Relaxed structures from a DFT study of vanadium (V, which isn't a vacancy) on Si's site next to interstitial F in SiC (P63mc); 4H polytype

They can include metastable forms, forms that only their symmetry keeps from distorting, and reference structures, such as a clean host or a free molecule. Many lattices were held, and may come from another functional. Learned potentials proposed many of the starting structures, and made any amorphous part.

A supercell with the defect (48 C, 1 F, 47 Si and 1 V atoms, charge +1, net moment 1 μB), relaxed in HSE06:
97
Lattice="9.2337 5.3311 0 -9.2337 5.3311 0 0 5.3311 10.0772" pbc="T T T"
Si 4.613 2.668 0
Si 1.539 7.998 0.001
F -1.529 2.376 0.889
C 1.525 2.665 1.886
C -6.158 5.333 1.882
C -3.078 5.328 1.886
C -0.001 5.329 1.886
C 3.08 5.332 1.881
C 6.166 5.354 1.891
C -4.617 7.999 1.891
C -1.539 8.004 1.89
C 1.539 7.999 1.891
C 4.631 7.996 1.886
C -0.01 10.684 1.892
C -1.537 2.667 2.289
Si -4.623 4.441 2.514
Si 1.546 4.44 2.514
Si 4.619 4.446 2.51
Si -6.156 7.107 2.511
Si -3.076 7.117 2.517
Si 0 7.116 2.516
Si 3.078 7.106 2.511
Si -1.538 9.779 2.526
Si 1.538 9.777 2.511
Si 0.067 1.751 2.644
Si -1.537 4.509 2.583
Si 6.094 7.083 2.642
C 1.551 4.433 4.401
C -6.16 7.101 4.402
C -3.074 7.106 4.421
C 0 7.106 4.421
C 3.086 7.1 4.401
C -4.613 9.771 4.405
C -1.538 9.774 4.433
C 1.538 9.77 4.405
C 4.607 9.764 4.401
C -1.538 4.451 4.451
C 6.133 7.103 4.49
C 0.027 12.434 4.492
Si -3.1 5.322 5.023
Si 0.024 5.322 5.023
Si 3.083 5.328 5.03
Si -4.63 7.991 5.007
Si -1.537 7.995 5.046
Si 1.554 7.991 5.009
Si -3.086 10.661 5.043
Si 0.01 10.66 5.045
Si 3.074 10.659 5.03
Si -7.675 8 5.062
Si 4.599 8 5.061
Si 7.696 7.997 5.076
C 0.037 5.304 6.884
C -4.651 7.984 6.886
C 1.573 7.985 6.884
C 4.607 8 6.938
C 6.118 10.635 6.884
C -6.151 10.661 6.922
C -3.085 10.69 6.911
C 0.006 10.69 6.91
C 3.072 10.66 6.922
C 1.548 13.332 6.939
C -1.535 7.985 7.005
C -1.54 13.332 6.95
Si -1.54 6.075 7.464
Si 1.544 6.217 7.544
Si -3.195 8.945 7.473
Si 0.119 8.947 7.489
Si 4.609 11.546 7.545
Si -6.167 8.891 7.563
Si 3.085 8.89 7.563
Si 6.143 8.877 7.567
Si -4.631 11.566 7.561
Si -1.538 11.556 7.561
Si 1.549 11.565 7.562
Si 0.011 14.208 7.567
V -1.561 8.021 9.148
C -1.538 6.032 9.283
C 0.133 8.959 9.344
C 1.537 6.221 9.439
C -3.21 8.957 9.354
C 4.617 11.55 9.439
C -6.164 8.886 9.457
C 3.085 8.886 9.456
C 6.142 8.875 9.46
C -4.625 11.563 9.453
C -1.538 11.555 9.451
C 1.546 11.565 9.454
C 0.011 14.207 9.46
Si 0.001 5.326 10.058
Si 1.55 7.99 10.067
Si -6.156 10.663 10.07
Si -3.084 10.689 10.067
Si 0.007 10.679 10.066
Si 3.077 10.66 10.069
Si 6.156 10.656 10.059
Si -1.538 13.336 10.073
Si 4.596 13.315 10.07

A supercell with the defect (48 C, 1 F, 47 Si and 1 V atoms, charge +1, net moment 1 μB), relaxed in PBEsol:
97
Lattice="9.2337 5.3311 0 -9.2337 5.3311 0 0 5.3311 10.0772" pbc="T T T"
Si 4.612 2.668 0.001
Si 1.54 7.999 0.002
F -1.531 2.316 0.872
C 1.527 2.666 1.887
C -6.159 5.334 1.883
C -3.081 5.332 1.885
C 0.002 5.333 1.886
C 3.079 5.334 1.881
C 6.166 5.357 1.891
C -4.618 8.001 1.891
C -1.539 8.007 1.889
C 1.539 8.002 1.892
C 4.63 7.997 1.887
C -0.01 10.687 1.892
C -1.537 2.671 2.282
Si -4.624 4.442 2.514
Si 1.547 4.441 2.514
Si 4.62 4.448 2.511
Si -6.155 7.108 2.513
Si -3.077 7.12 2.517
Si -0.001 7.12 2.517
Si 3.078 7.108 2.513
Si -1.539 9.782 2.527
Si 1.537 9.78 2.512
Si 0.068 1.754 2.644
Si -1.538 4.512 2.572
Si 6.093 7.086 2.642
C -1.538 4.449 4.445
C 1.552 4.432 4.4
C -6.16 7.101 4.403
C -3.074 7.106 4.419
C 0 7.106 4.419
C 3.085 7.1 4.402
C -4.613 9.771 4.405
C -1.538 9.774 4.431
C 1.537 9.771 4.405
C 4.606 9.764 4.4
C 6.133 7.104 4.492
C 0.027 12.435 4.495
Si -3.1 5.322 5.02
Si 0.024 5.322 5.02
Si 3.083 5.329 5.031
Si -4.629 7.991 5.008
Si -1.537 7.994 5.047
Si 1.553 7.992 5.01
Si -3.085 10.659 5.044
Si 0.009 10.659 5.046
Si 3.073 10.66 5.032
Si -7.674 8.002 5.064
Si 4.598 8.001 5.063
Si 7.696 7.997 5.074
C 0.039 5.304 6.881
C -4.649 7.984 6.888
C 1.57 7.984 6.887
C 4.606 8.001 6.94
C 6.115 10.635 6.882
C -6.151 10.66 6.922
C -3.083 10.691 6.914
C 0.003 10.691 6.914
C 3.071 10.66 6.922
C -1.54 13.335 6.95
C 1.548 13.332 6.941
C -1.537 7.98 6.996
Si -1.541 6.081 7.455
Si 1.544 6.217 7.545
Si -3.187 8.943 7.478
Si 0.109 8.945 7.488
Si 4.609 11.546 7.545
Si -6.165 8.891 7.565
Si 3.083 8.89 7.565
Si 6.142 8.879 7.567
Si -4.631 11.565 7.562
Si -1.539 11.558 7.563
Si 1.549 11.565 7.563
Si 0.01 14.211 7.568
V -1.55 8.02 9.128
C -1.538 6.026 9.275
C 1.537 6.22 9.44
C -3.202 8.953 9.364
C 0.128 8.956 9.355
C 4.616 11.549 9.44
C -6.161 8.886 9.458
C 3.083 8.886 9.457
C 6.142 8.877 9.46
C -4.624 11.562 9.453
C -1.538 11.558 9.453
C 1.545 11.565 9.454
C 0.011 14.209 9.461
Si 0.001 5.327 10.061
Si 1.552 7.986 10.071
Si -6.155 10.662 10.072
Si -3.081 10.688 10.069
Si 0.005 10.682 10.069
Si 3.076 10.661 10.07
Si 6.155 10.658 10.06
Si -1.539 13.339 10.073
Si 4.6 13.313 10.073

A supercell with the defect (48 C, 1 F, 47 Si and 1 V atoms, charge +1, net moment 1 μB), relaxed in RPBE:
97
Lattice="9.2337 5.3311 0 -9.2337 5.3311 0 0 5.3311 10.0772" pbc="T T T"
Si 4.612 2.668 0.002
Si 1.54 7.999 0.002
F -1.528 2.32 0.881
C 1.526 2.666 1.886
C -6.159 5.334 1.882
C -3.08 5.33 1.884
C 0.001 5.331 1.885
C 3.08 5.333 1.881
C 6.165 5.356 1.891
C -4.618 8.001 1.891
C -1.539 8.006 1.889
C 1.54 8.001 1.892
C 4.631 7.997 1.886
C -0.01 10.686 1.893
C -1.537 2.673 2.305
Si -4.624 4.441 2.514
Si 1.547 4.441 2.513
Si 4.62 4.448 2.511
Si -6.156 7.108 2.512
Si -3.077 7.119 2.516
Si 0 7.119 2.516
Si 3.079 7.107 2.512
Si -1.539 9.781 2.526
Si 1.537 9.779 2.512
Si 0.07 1.752 2.647
Si -1.538 4.515 2.577
Si 6.091 7.085 2.645
C 1.552 4.432 4.4
C -1.538 4.451 4.449
C -6.16 7.101 4.402
C -3.074 7.107 4.418
C 0 7.106 4.418
C 3.086 7.1 4.401
C -4.613 9.771 4.405
C -1.538 9.775 4.43
C 1.537 9.771 4.405
C 4.606 9.764 4.4
C 6.132 7.103 4.495
C 0.028 12.435 4.498
Si -3.101 5.323 5.02
Si 0.025 5.323 5.02
Si 3.083 5.329 5.031
Si -4.629 7.991 5.006
Si -1.537 7.995 5.043
Si 1.553 7.991 5.008
Si -3.086 10.659 5.043
Si 0.009 10.658 5.046
Si 3.073 10.659 5.031
Si -7.673 8.002 5.065
Si 4.597 8.001 5.064
Si 7.696 7.998 5.076
C 0.04 5.304 6.881
C -4.651 7.983 6.886
C 1.571 7.984 6.885
C 4.606 8.001 6.94
C 6.113 10.635 6.882
C -6.151 10.661 6.922
C -3.083 10.692 6.913
C 0.003 10.692 6.913
C 3.071 10.66 6.922
C 1.548 13.333 6.941
C -1.536 7.981 6.989
C -1.54 13.335 6.952
Si -1.541 6.078 7.454
Si 1.544 6.217 7.545
Si -3.191 8.945 7.474
Si 0.113 8.947 7.485
Si 4.608 11.546 7.545
Si -6.165 8.892 7.565
Si 3.083 8.89 7.565
Si 6.142 8.879 7.568
Si -4.631 11.566 7.562
Si -1.539 11.558 7.563
Si 1.549 11.565 7.563
Si 0.01 14.211 7.568
V -1.552 8.022 9.128
C -1.538 6.017 9.274
C 1.536 6.22 9.44
C -3.211 8.958 9.36
C 0.137 8.961 9.351
C 4.617 11.549 9.439
C -6.162 8.886 9.458
C 3.085 8.886 9.457
C 6.141 8.874 9.461
C -4.625 11.563 9.453
C -1.538 11.556 9.452
C 1.547 11.566 9.454
C 0.012 14.207 9.461
Si 0.001 5.325 10.06
Si 1.553 7.987 10.07
Si -6.156 10.663 10.071
Si -3.082 10.689 10.068
Si 0.006 10.682 10.068
Si 3.077 10.661 10.069
Si 6.154 10.655 10.06
Si -1.539 13.338 10.073
Si 4.597 13.313 10.072

A supercell with the defect (48 C, 1 F, 47 Si and 1 V atoms, charge +1, net moment 1 μB), relaxed in r2SCAN:
97
Lattice="9.2337 5.3311 0 -9.2337 5.3311 0 0 5.3311 10.0772" pbc="T T T"
Si 4.615 2.666 0.002
Si 1.54 7.997 0.002
F -1.532 2.358 0.881
C 1.524 2.666 1.885
C -6.158 5.333 1.88
C -3.078 5.33 1.884
C 0 5.33 1.884
C 3.08 5.333 1.88
C 6.166 5.355 1.89
C -4.618 8 1.889
C -1.539 8.005 1.888
C 1.539 8 1.889
C 4.631 7.997 1.885
C -0.011 10.686 1.891
C -1.539 2.671 2.299
Si -4.624 4.442 2.513
Si 1.545 4.441 2.513
Si 4.619 4.447 2.51
Si -6.156 7.108 2.511
Si -3.077 7.119 2.515
Si -0.001 7.119 2.515
Si 3.078 7.108 2.511
Si -1.539 9.781 2.525
Si 1.537 9.779 2.51
Si 0.063 1.753 2.642
Si -1.539 4.512 2.579
Si 6.093 7.084 2.64
C 1.549 4.434 4.401
C -1.539 4.453 4.449
C -6.161 7.102 4.401
C -3.076 7.108 4.419
C -0.002 7.108 4.419
C 3.084 7.102 4.401
C -4.615 9.772 4.405
C -1.539 9.776 4.431
C 1.537 9.772 4.405
C 4.607 9.765 4.401
C 6.131 7.104 4.489
C 0.025 12.435 4.49
Si -3.101 5.323 5.024
Si 0.023 5.323 5.024
Si 3.082 5.329 5.031
Si -4.631 7.992 5.009
Si -1.539 7.996 5.043
Si 1.553 7.992 5.009
Si -3.087 10.661 5.044
Si 0.009 10.661 5.045
Si 3.074 10.66 5.031
Si -7.676 8 5.061
Si 4.598 8 5.061
Si 7.695 7.997 5.076
C 0.037 5.304 6.884
C -4.65 7.985 6.887
C 1.572 7.985 6.886
C 4.608 8 6.938
C 6.119 10.635 6.884
C -6.151 10.661 6.922
C -3.085 10.689 6.912
C 0.007 10.69 6.912
C 3.073 10.661 6.922
C -1.539 13.332 6.949
C 1.548 13.331 6.938
C -1.539 7.983 6.997
Si -1.539 6.077 7.466
Si 1.545 6.215 7.545
Si -3.193 8.945 7.483
Si 0.115 8.946 7.483
Si 4.611 11.546 7.545
Si -6.166 8.889 7.564
Si 3.087 8.889 7.564
Si 6.144 8.876 7.567
Si -4.63 11.564 7.563
Si -1.539 11.555 7.562
Si 1.552 11.564 7.563
Si 0.011 14.207 7.567
V -1.539 8.025 9.142
C -1.539 6.023 9.28
C 1.537 6.218 9.44
C -3.215 8.959 9.353
C 0.137 8.959 9.351
C 4.618 11.549 9.44
C -6.165 8.884 9.457
C 3.087 8.884 9.457
C 6.144 8.873 9.46
C -4.626 11.562 9.454
C -1.539 11.552 9.451
C 1.548 11.562 9.454
C 0.011 14.204 9.46
Si -0.001 5.325 10.061
Si 1.555 7.985 10.071
Si -6.156 10.66 10.072
Si -3.084 10.682 10.07
Si 0.006 10.682 10.069
Si 3.078 10.66 10.072
Si 6.157 10.656 10.06
Si -1.539 13.335 10.075
Si 4.6 13.316 10.071
